Relaxed structures: Cs2Al2As2O9

In Cs2Al2As2O9, one As atom in 4 was replaced by Si, Ge or Sb. All runs used one cell of 30 atoms, in which the atoms and the lattice relaxed.

Cs2Al2As2O9 (P-1), relaxed in HSE06:
{"group": "P-1", "cell": {"a": 5.067, "b": 7.293, "c": 8.351, "alpha": 95.49, "beta": 107.02, "gamma": 108.41}, "sites": [["Al", "2i", 0.1618, 0.2323, 0.976], ["As", "2i", 0.378, 0.6485, 0.2216], ["Cs", "2i", 0.2107, 0.8008, 0.6482], ["O", "1a", 0, 0, 0], ["O", "2i", 0.052, 0.6838, 0.1866], ["O", "2i", 0.2886, 0.4001, 0.1751], ["O", "2i", 0.4043, 0.2496, 0.5806], ["O", "2i", 0.4824, 0.2495, 0.924]]}

Cs2Al2As2O9 (P-1), relaxed in PBEsol:
{"group": "P-1", "cell": {"a": 5.015, "b": 7.265, "c": 8.17, "alpha": 95.53, "beta": 107.09, "gamma": 108.31}, "sites": [["Al", "2i", 0.1674, 0.2338, 0.9764], ["As", "2i", 0.3751, 0.6499, 0.2268], ["Cs", "2i", 0.2124, 0.8039, 0.6537], ["O", "1a", 0, 0, 0], ["O", "2i", 0.0378, 0.6789, 0.194], ["O", "2i", 0.2919, 0.3987, 0.1826], ["O", "2i", 0.3984, 0.2414, 0.5713], ["O", "2i", 0.4975, 0.2479, 0.9291]]}

Cs2Al2As2O9 (P-1), relaxed in r2SCAN:
{"group": "P-1", "cell": {"a": 5.028, "b": 7.251, "c": 8.213, "alpha": 95.28, "beta": 107.07, "gamma": 108.24}, "sites": [["Al", "2i", 0.1658, 0.2328, 0.9751], ["As", "2i", 0.375, 0.6481, 0.2253], ["Cs", "2i", 0.2141, 0.8009, 0.6538], ["O", "1a", 0, 0, 0], ["O", "2i", 0.0431, 0.6807, 0.1926], ["O", "2i", 0.2887, 0.3985, 0.1777], ["O", "2i", 0.4017, 0.2492, 0.5745], ["O", "2i", 0.4925, 0.2483, 0.9264]]}

Cs2Al2As2O9 (P-1), relaxed in r2SCAN+rVV10:
{"group": "P-1", "cell": {"a": 4.987, "b": 7.196, "c": 8.083, "alpha": 95.25, "beta": 107.17, "gamma": 108.06}, "sites": [["Al", "2i", 0.1702, 0.2333, 0.9749], ["As", "2i", 0.373, 0.6491, 0.2287], ["Cs", "2i", 0.2131, 0.801, 0.6561], ["O", "1a", 0, 0, 0], ["O", "2i", 0.0353, 0.6775, 0.1966], ["O", "2i", 0.2929, 0.3988, 0.1807], ["O", "2i", 0.4, 0.2455, 0.5689], ["O", "2i", 0.4998, 0.7538, 0.0726]]}

Cs2Al2As2O9 (P-1), relaxed in HSE03:
{"group": "P-1", "cell": {"a": 5.07, "b": 7.295, "c": 8.354, "alpha": 95.5, "beta": 107.03, "gamma": 108.41}, "sites": [["Al", "2i", 0.1617, 0.2323, 0.976], ["As", "2i", 0.3781, 0.6485, 0.2216], ["Cs", "2i", 0.2106, 0.8009, 0.6482], ["O", "1a", 0, 0, 0], ["O", "2i", 0.0521, 0.6838, 0.1866], ["O", "2i", 0.2886, 0.4, 0.1752], ["O", "2i", 0.4042, 0.2495, 0.5805], ["O", "2i", 0.482, 0.2494, 0.9239]]}

Si substituting for As in Cs2Al2As2O9 (P-1), 1 in 4, spin-polarized, relaxed in HSE06:
30
Lattice="-2.7987 -6.9316 -0.0161 2.6652 -1.6044 7.6989 -10.2317 -0.0154 0.0084" pbc="T T T"
O -7.856 -6.901 0.049
Al -10.609 -1.707 0.239
Al -5.395 -1.623 0.266
O -7.132 -1.824 0.59
O -2.012 -1.887 0.824
O -2.8 -4.459 1.221
O -7.728 -4.407 1.376
O -9.612 -2.481 1.465
O -4.508 -2.452 1.52
Si -2.972 -2.914 1.604
As -7.964 -2.764 1.729
Cs -5.261 -6.136 2.6
Cs -10.336 -6.036 2.678
O -2.39 -2.649 3.158
O -7.591 -2.374 3.275
O -7.839 -6.163 4.428
O -2.819 -5.932 4.392
Cs -5.245 -2.48 5.075
Cs 0.108 -2.343 5.095
As -2.346 -5.669 5.938
As -7.508 -5.803 5.99
O -0.716 -6.115 6.115
O -5.855 -6.038 6.294
O -7.814 -4.181 6.386
O -2.458 -4.038 6.392
O -8.353 -6.797 7.073
O -3.196 -6.629 7.051
Al 0.142 -6.941 7.437
Al -4.89 -6.855 7.518
O 2.594 -1.664 7.589

Si substituting for As in Cs2Al2As2O9 (P-1), 1 in 4, spin-polarized, relaxed in PBEsol:
30
Lattice="-2.7803 -6.8965 -0.0387 2.6547 -1.573 7.5479 -10.1235 -0.0316 -0.0187" pbc="T T T"
O -10.112 -0.058 0.007
Al -10.487 -1.697 0.242
Al -5.421 -1.666 0.162
O -7.167 -1.85 0.495
O -2.057 -1.801 0.769
O -2.684 -4.393 1.307
O -7.666 -4.474 1.353
O -4.556 -2.512 1.421
O -9.601 -2.576 1.494
Si -2.985 -2.84 1.631
As -7.916 -2.814 1.7
Cs -10.207 -6.088 2.531
Cs -5.154 -6.064 2.546
O -2.469 -2.363 3.117
O -7.488 -2.39 3.235
O -2.69 -6.095 4.224
O -7.759 -6.11 4.256
Cs 0.002 -2.366 4.913
Cs -5.136 -2.394 4.965
As -7.382 -5.717 5.811
As -2.273 -5.7 5.77
O -0.601 -6.004 6.014
O -5.694 -5.903 6.067
O -2.508 -4.038 6.121
O -7.721 -4.08 6.202
O -3.091 -6.664 6.931
O -8.155 -6.731 6.957
Al -4.826 -6.828 7.306
Al 0.223 -6.836 7.357
O -2.435 -1.581 7.48

Si substituting for As in Cs2Al2As2O9 (P-1), 1 in 4, spin-polarized, relaxed in r2SCAN:
30
Lattice="-2.7915 -6.8999 -0.0737 2.6569 -1.5322 7.5756 -10.1501 -0.0375 -0.0138" pbc="T T T"
O -7.796 -6.869 0.004
Al -10.554 -1.74 0.197
Al -5.371 -1.619 0.264
O -7.121 -1.805 0.531
O -2.054 -1.885 0.784
O -2.807 -4.464 1.164
O -7.658 -4.399 1.336
O -9.588 -2.524 1.442
O -4.531 -2.477 1.533
Si -2.985 -2.931 1.593
As -7.923 -2.757 1.694
Cs -5.222 -6.128 2.485
Cs -10.265 -5.978 2.537
O -2.359 -2.66 3.112
O -7.541 -2.346 3.234
O -2.807 -5.788 4.233
O -7.771 -6.117 4.254
Cs -5.151 -2.476 4.961
Cs 0.079 -2.267 5.012
As -7.431 -5.741 5.812
As -2.297 -5.559 5.776
O -0.656 -6.007 5.915
O -5.761 -5.93 6.106
O -7.767 -4.123 6.215
O -2.402 -3.932 6.262
O -8.244 -6.75 6.918
O -3.12 -6.543 6.899
Al 0.156 -6.855 7.255
Al -4.823 -6.754 7.348
O 2.571 -1.604 7.456

Si substituting for As in Cs2Al2As2O9 (P-1), 1 in 4, spin-polarized, relaxed in r2SCAN+rVV10:
30
Lattice="-2.7839 -6.8555 -0.1105 2.6398 -1.4767 7.4529 -10.0643 -0.0608 -0.0258" pbc="T T T"
O -7.735 -6.83 -0.02
Al -10.498 -1.764 0.163
Al -5.349 -1.615 0.258
O -7.105 -1.779 0.498
O -2.091 -1.868 0.745
O -2.783 -4.456 1.138
O -7.581 -4.375 1.315
O -9.556 -2.557 1.419
O -4.544 -2.507 1.527
Si -2.989 -2.93 1.571
As -7.883 -2.741 1.67
Cs -5.17 -6.101 2.402
Cs -10.175 -5.935 2.446
O -2.35 -2.646 3.083
O -7.505 -2.308 3.204
O -7.691 -6.091 4.107
O -2.782 -5.704 4.098
Cs -5.107 -2.461 4.861
Cs 0.051 -2.207 4.938
As -2.26 -5.472 5.636
As -7.353 -5.692 5.659
O -0.61 -5.89 5.761
O -5.676 -5.833 5.948
O -7.723 -4.082 6.056
O -2.39 -3.851 6.127
O -8.139 -6.708 6.776
O -3.054 -6.469 6.768
Al 0.17 -6.772 7.099
Al -4.762 -6.666 7.202
O 2.546 -1.556 7.312

Si substituting for As in Cs2Al2As2O9 (P-1), 1 in 4, spin-polarized, relaxed in HSE03:
30
Lattice="-2.8006 -6.9339 -0.0148 2.6667 -1.6062 7.7018 -10.2361 -0.0165 0.0077" pbc="T T T"
O -7.865 -6.904 0.044
Al -10.612 -1.707 0.242
Al -5.399 -1.625 0.263
O -7.135 -1.827 0.59
O -2.011 -1.885 0.828
O -2.798 -4.459 1.224
O -7.734 -4.412 1.375
O -9.616 -2.481 1.469
O -4.51 -2.451 1.516
Si -2.973 -2.913 1.606
As -7.967 -2.768 1.73
Cs -5.263 -6.138 2.605
Cs -10.341 -6.043 2.679
O -2.395 -2.643 3.16
O -7.591 -2.379 3.277
O -7.845 -6.163 4.43
O -2.817 -5.942 4.393
Cs -5.246 -2.48 5.078
Cs 0.105 -2.347 5.091
As -2.348 -5.676 5.94
As -7.512 -5.805 5.992
O -0.716 -6.12 6.121
O -5.858 -6.041 6.294
O -7.816 -4.182 6.391
O -2.463 -4.043 6.392
O -8.356 -6.801 7.076
O -3.199 -6.636 7.053
Al 0.144 -6.943 7.443
Al -4.894 -6.861 7.519
O -7.637 -1.681 7.604

Ge substituting for As in Cs2Al2As2O9 (P-1), 1 in 4, spin-polarized, relaxed in HSE06:
30
Lattice="-2.8159 -6.9533 -0.047 2.6757 -1.5715 7.7203 -10.2674 -0.0258 0.0053" pbc="T T T"
O -7.87 -6.91 0.093
Al -10.643 -1.736 0.146
Al -5.439 -1.605 0.309
O -7.186 -1.788 0.592
O -2.027 -1.826 0.708
O -2.795 -4.634 1.218
O -7.754 -4.388 1.355
O -9.674 -2.498 1.4
Ge -2.972 -2.963 1.599
O -4.631 -2.475 1.601
As -8.028 -2.75 1.708
Cs -5.283 -6.155 2.582
Cs -10.363 -6.033 2.685
O -2.311 -2.689 3.265
O -7.698 -2.355 3.263
O -7.831 -6.209 4.398
O -2.839 -5.818 4.414
Cs -5.313 -2.487 5.047
Cs 0.129 -2.295 5.189
As -7.514 -5.83 5.958
As -2.36 -5.609 5.967
O -0.726 -6.058 6.13
O -5.866 -6.062 6.286
O -7.823 -4.207 6.333
O -2.46 -3.99 6.467
O -8.378 -6.805 7.041
O -3.208 -6.604 7.054
Al 0.153 -6.963 7.383
Al -4.9 -6.835 7.537
O -7.637 -1.696 7.453

Ge substituting for As in Cs2Al2As2O9 (P-1), 1 in 4, spin-polarized, relaxed in PBEsol:
30
Lattice="-2.739 -6.9185 0.0081 2.6222 -1.6323 7.5897 -10.082 0.0129 0.0204" pbc="T T T"
O -7.778 -6.892 0.079
Al -10.452 -1.661 0.141
Al -5.417 -1.624 0.266
O -2.08 -1.789 0.489
O -7.167 -1.785 0.575
O -2.604 -4.536 1.376
O -7.674 -4.409 1.421
O -9.637 -2.512 1.471
Ge -2.884 -2.829 1.641
O -4.619 -2.515 1.567
As -7.962 -2.751 1.751
Cs -5.07 -6.132 2.588
Cs -10.148 -6.095 2.675
O -7.593 -2.323 3.301
O -2.527 -2.33 3.296
O -7.666 -6.229 4.313
O -2.69 -6.123 4.37
Cs -5.143 -2.453 4.976
Cs -0.065 -2.394 5.058
As -7.279 -5.788 5.854
As -2.266 -5.736 5.916
O -5.602 -6.029 6.129
O -0.585 -6.01 6.125
O -7.553 -4.129 6.172
O -2.511 -4.081 6.292
O -8.073 -6.738 7.039
O -3.05 -6.713 7.092
Al 0.272 -6.922 7.39
Al -4.791 -6.874 7.456
O -7.411 -1.66 7.465

Ge substituting for As in Cs2Al2As2O9 (P-1), 1 in 4, spin-polarized, relaxed in r2SCAN:
30
Lattice="-2.7522 -6.9231 0.0142 2.6379 -1.6412 7.636 -10.1191 0.0082 0.0113" pbc="T T T"
O -7.813 -6.892 0.066
Al -10.478 -1.665 0.15
Al -5.432 -1.611 0.278
O -2.059 -1.784 0.535
O -7.171 -1.795 0.599
O -2.618 -4.537 1.345
O -7.708 -4.402 1.387
O -9.642 -2.496 1.471
Ge -2.921 -2.853 1.582
O -4.615 -2.462 1.585
As -7.98 -2.762 1.748
Cs -5.103 -6.091 2.591
Cs -10.184 -6.09 2.678
O -7.611 -2.372 3.297
O -2.547 -2.423 3.298
O -7.691 -6.217 4.353
O -2.7 -6.079 4.417
Cs -5.183 -2.496 5.044
Cs 0.01 -2.411 5.127
As -7.314 -5.809 5.896
As -2.274 -5.732 5.962
O -5.65 -6.055 6.175
O -0.611 -6.042 6.181
O -7.587 -4.168 6.247
O -2.496 -4.093 6.367
O -8.123 -6.763 7.049
O -3.082 -6.706 7.109
Al 0.271 -6.956 7.422
Al -4.812 -6.891 7.483
O -7.436 -1.684 7.488

Ge substituting for As in Cs2Al2As2O9 (P-1), 1 in 4, spin-polarized, relaxed in r2SCAN+rVV10:
30
Lattice="-2.8283 -6.8481 -0.2505 2.6109 -1.2886 7.4067 -10.111 -0.107 0.0196" pbc="T T T"
O -7.685 -6.778 0.053
Al -10.609 -1.86 0.06
Al -5.315 -1.562 0.387
O -7.093 -1.681 0.506
O -2.114 -1.903 0.677
O -2.911 -4.702 0.998
O -7.52 -4.292 1.259
O -9.575 -2.584 1.284
Ge -2.98 -3.088 1.617
As -7.911 -2.678 1.619
O -4.635 -2.527 1.682
Cs -5.271 -6.196 2.297
Cs -10.226 -5.833 2.358
O -2.233 -3.025 3.232
O -7.637 -2.228 3.17
O -7.758 -6.061 3.988
O -2.938 -5.14 3.995
Cs -5.2 -2.438 4.81
Cs 0.037 -1.957 4.893
O -0.702 -5.663 5.543
As -7.479 -5.618 5.541
As -2.317 -5.121 5.54
O -5.806 -5.701 5.874
O -7.899 -4.02 5.914
O -2.336 -3.569 6.202
O -3.143 -6.22 6.537
O -8.29 -6.632 6.642
Al 0.053 -6.656 6.838
O -7.678 -1.544 7.017
Al -4.809 -6.433 7.116

Ge substituting for As in Cs2Al2As2O9 (P-1), 1 in 4, spin-polarized, relaxed in HSE03:
30
Lattice="-2.8156 -6.9552 -0.046 2.6766 -1.5736 7.723 -10.2709 -0.0239 0.0058" pbc="T T T"
O -7.866 -6.909 0.1
Al -10.647 -1.736 0.143
Al -5.437 -1.602 0.313
O -7.185 -1.784 0.592
O -2.027 -1.831 0.707
O -2.801 -4.64 1.219
O -7.755 -4.385 1.358
O -9.676 -2.494 1.398
Ge -2.973 -2.968 1.601
O -4.631 -2.473 1.606
As -8.029 -2.745 1.708
Cs -5.285 -6.162 2.585
Cs -10.366 -6.03 2.689
O -2.304 -2.695 3.265
O -7.703 -2.348 3.264
O -7.833 -6.22 4.402
O -2.84 -5.814 4.417
Cs -5.315 -2.489 5.045
Cs 0.129 -2.294 5.192
As -7.517 -5.836 5.963
As -2.36 -5.607 5.97
O -0.726 -6.059 6.131
O -5.868 -6.067 6.291
O -7.825 -4.21 6.333
O -2.457 -3.988 6.471
O -8.383 -6.808 7.049
O -3.208 -6.603 7.057
Al 0.15 -6.968 7.385
O -7.646 -1.698 7.448
Al -4.9 -6.836 7.544

Sb substituting for As in Cs2Al2As2O9 (P-1), 1 in 4, relaxed in HSE06:
30
Lattice="-2.7952 -6.9754 -0.0142 2.651 -1.6112 7.8621 -10.2188 -0.0147 0.0234" pbc="T T T"
O -7.917 -6.981 0.052
Al -10.52 -1.677 0.084
Al -5.523 -1.649 0.222
O -2.012 -1.795 0.465
O -7.246 -1.837 0.596
O -7.81 -4.454 1.349
O -2.624 -4.661 1.392
O -9.712 -2.523 1.408
O -4.693 -2.527 1.502
As -8.066 -2.815 1.717
Sb -2.862 -2.833 1.775
Cs -10.279 -6.2 2.801
Cs -5.193 -6.139 2.866
O -7.707 -2.442 3.271
O -2.45 -2.313 3.476
O -7.829 -6.229 4.567
O -2.693 -6.113 4.613
Cs -5.231 -2.421 5.126
Cs -0.03 -2.405 5.196
As -7.428 -5.819 6.102
As -2.355 -5.746 6.173
O -5.785 -6.146 6.375
O -7.625 -4.166 6.419
O -0.705 -6.003 6.487
O -2.631 -4.111 6.539
O -8.278 -6.709 7.263
O -3.196 -6.731 7.272
Al 0.236 -6.965 7.63
Al -4.909 -6.947 7.684
O -7.48 -1.668 7.658

Sb substituting for As in Cs2Al2As2O9 (P-1), 1 in 4, relaxed in PBEsol:
30
Lattice="-2.7646 -6.951 -0.0341 2.6276 -1.5846 7.6957 -10.0993 -0.0177 0.0124" pbc="T T T"
O -7.822 -6.956 0.036
Al -10.424 -1.683 0.061
Al -5.48 -1.652 0.207
O -2.057 -1.755 0.423
O -7.228 -1.813 0.533
O -2.596 -4.674 1.396
O -7.716 -4.458 1.365
O -9.678 -2.555 1.415
O -4.716 -2.566 1.515
As -8 -2.802 1.707
Sb -2.853 -2.827 1.769
Cs -10.145 -6.183 2.68
Cs -5.122 -6.128 2.726
O -7.627 -2.385 3.258
O -2.438 -2.273 3.472
O -7.72 -6.243 4.384
O -2.655 -6.109 4.43
Cs -5.175 -2.398 5.037
Cs -0.035 -2.359 5.116
As -7.306 -5.789 5.916
As -2.292 -5.704 5.988
O -5.63 -6.053 6.173
O -7.549 -4.121 6.209
O -0.61 -5.914 6.273
O -2.593 -4.052 6.335
O -8.102 -6.697 7.128
O -3.081 -6.705 7.143
Al 0.263 -6.913 7.448
Al -4.819 -6.892 7.51
O -7.389 -1.646 7.463

Sb substituting for As in Cs2Al2As2O9 (P-1), 1 in 4, relaxed in r2SCAN:
30
Lattice="-2.7861 -6.943 -0.0499 2.6369 -1.561 7.7357 -10.1367 -0.0341 0.0096" pbc="T T T"
O -7.861 -6.958 0.015
Al -10.464 -1.693 0.074
Al -5.502 -1.654 0.209
O -2.047 -1.764 0.45
O -7.238 -1.827 0.547
O -7.747 -4.455 1.319
O -2.612 -4.652 1.362
O -9.687 -2.555 1.41
O -4.718 -2.554 1.506
As -8.022 -2.817 1.695
Sb -2.869 -2.827 1.772
Cs -10.199 -6.168 2.674
Cs -5.167 -6.091 2.711
O -7.643 -2.437 3.244
O -2.455 -2.3 3.476
O -7.765 -6.181 4.413
O -2.678 -6.042 4.456
Cs -5.182 -2.409 5.063
Cs -0.022 -2.368 5.128
As -7.349 -5.767 5.945
As -2.314 -5.677 6.014
O -5.689 -6.054 6.201
O -0.647 -5.913 6.302
O -7.581 -4.117 6.277
O -2.601 -4.044 6.394
O -8.163 -6.681 7.126
O -3.122 -6.678 7.137
Al -4.847 -6.878 7.52
Al 0.252 -6.888 7.47
O -7.418 -1.638 7.525

Sb substituting for As in Cs2Al2As2O9 (P-1), 1 in 4, relaxed in r2SCAN+rVV10:
30
Lattice="-2.7796 -6.8968 -0.0749 2.6182 -1.5168 7.6087 -10.05 -0.059 -0.0008" pbc="T T T"
O -7.8 -6.92 0.001
Al -10.409 -1.713 0.055
Al -5.478 -1.654 0.202
O -2.079 -1.739 0.436
O -7.221 -1.806 0.518
O -2.59 -4.631 1.336
O -7.668 -4.435 1.306
O -9.65 -2.584 1.395
O -4.729 -2.578 1.502
As -7.978 -2.805 1.677
Sb -2.873 -2.817 1.763
Cs -10.108 -6.126 2.59
Cs -5.12 -6.056 2.603
O -7.6 -2.406 3.22
O -2.456 -2.281 3.461
O -7.681 -6.159 4.272
O -2.657 -5.977 4.317
Cs -5.156 -2.407 4.974
Cs -0.034 -2.325 5.049
As -7.273 -5.729 5.8
As -2.279 -5.608 5.869
O -5.604 -5.961 6.058
O -0.605 -5.816 6.139
O -7.552 -4.089 6.131
O -2.588 -3.983 6.257
O -8.06 -6.661 6.986
O -3.057 -6.619 7.006
Al 0.261 -6.81 7.318
Al -4.786 -6.804 7.378
O -7.366 -1.621 7.376

Sb substituting for As in Cs2Al2As2O9 (P-1), 1 in 4, relaxed in HSE03:
30
Lattice="-2.7971 -6.9774 -0.0154 2.6522 -1.61 7.865 -10.2238 -0.0154 0.0234" pbc="T T T"
O -7.92 -6.983 0.051
Al -10.525 -1.678 0.083
Al -5.525 -1.649 0.222
O -2.012 -1.795 0.465
O -7.249 -1.836 0.598
O -7.812 -4.455 1.35
O -2.626 -4.664 1.391
O -9.717 -2.525 1.406
O -4.695 -2.527 1.502
As -8.07 -2.816 1.718
Sb -2.863 -2.835 1.775
Cs -10.284 -6.202 2.805
Cs -5.195 -6.143 2.867
O -7.714 -2.442 3.272
O -2.45 -2.315 3.477
O -7.83 -6.232 4.567
O -2.695 -6.112 4.613
Cs -5.236 -2.421 5.127
Cs -0.032 -2.403 5.199
As -7.432 -5.82 6.103
As -2.357 -5.746 6.175
O -5.788 -6.145 6.379
O -7.632 -4.166 6.419
O -0.706 -6.003 6.488
O -2.633 -4.11 6.541
O -8.283 -6.711 7.263
O -3.199 -6.733 7.273
Al 0.235 -6.966 7.631
Al -4.912 -6.948 7.687
O -7.484 -1.668 7.658
